Relaxed point defects in Mo3Se4 (R-3)

Each is one defect in a periodic cell, named by the atoms that it adds and removes. Nearby atoms may have rearranged, and its site needn't be the most stable one. Unless it was free, the lattice is the bulk crystal's, which may come from another functional.

One Mo vacancy (Mo23Se32), relaxed in r2SCAN+rVV10:
55
Lattice="0 0 -11.2532 -9.5962 5.5403 -3.7511 0 11.0807 3.7511" pbc="T T T"
Se -6.022 5.452 -12.231
Mo -3.946 3.951 -11.99
Mo -8.947 9.677 -11.99
Mo -8.756 12.314 -12
Mo -8.019 5.389 -10.598
Se -3.003 5.777 -10.353
Se -7.641 14.008 -10.359
Se -7.835 7.942 -10.33
Se -4.855 8.335 -8.807
Se -9.541 16.524 -8.829
Se -6.451 11.458 -8.553
Se -1.714 3.04 -8.467
Se -6.608 5.265 -8.473
Se -1.286 8.225 -8.419
Mo -1.544 5.619 -8.264
Mo -8.684 6.774 -8.235
Mo -4.172 12.383 -8.196
Mo -6.377 13.986 -8.236
Mo -0.626 1.334 -6.793
Mo -5.666 7.052 -6.787
Mo -5.435 9.779 -6.844
Mo -3.314 8.149 -6.743
Se -7.743 8.635 -6.609
Se -3.096 10.744 -6.557
Se -8.359 13.917 -6.591
Se -3.585 5.538 -6.533
Se -0.018 5.514 -6.222
Se -4.809 13.807 -6.205
Se -1.231 2.675 -4.683
Se -6.536 5.876 -4.698
Se -1.871 7.984 -4.657
Se -6.088 11.02 -4.721
Mo -6.311 8.453 -4.503
Mo -3.957 9.554 -4.453
Mo -8.968 15.281 -4.521
Mo -4.156 6.846 -4.428
Mo -3.267 2.591 -3.144
Mo -5.457 4.141 -3.129
Mo -0.913 9.821 -3.03
Mo -8.112 10.944 -3.037
Se -3.088 5.137 -2.784
Se -8.367 8.349 -2.837
Se -2.987 11.323 -2.807
Se -7.936 13.526 -2.845
Se -4.789 8.249 -2.441
Se -0.072 5.551 -1.324
Se -4.808 13.84 -1.281
Se -1.846 2.455 -0.988
Se -6.664 10.849 -0.954
Se -1.79 8.704 -0.916
Mo -1.62 11.258 -0.653
Mo -0.905 4.256 0.689
Mo -0.697 6.914 0.724
Se -3.63 11.2 0.889
Se -0.057 11.098 1.294
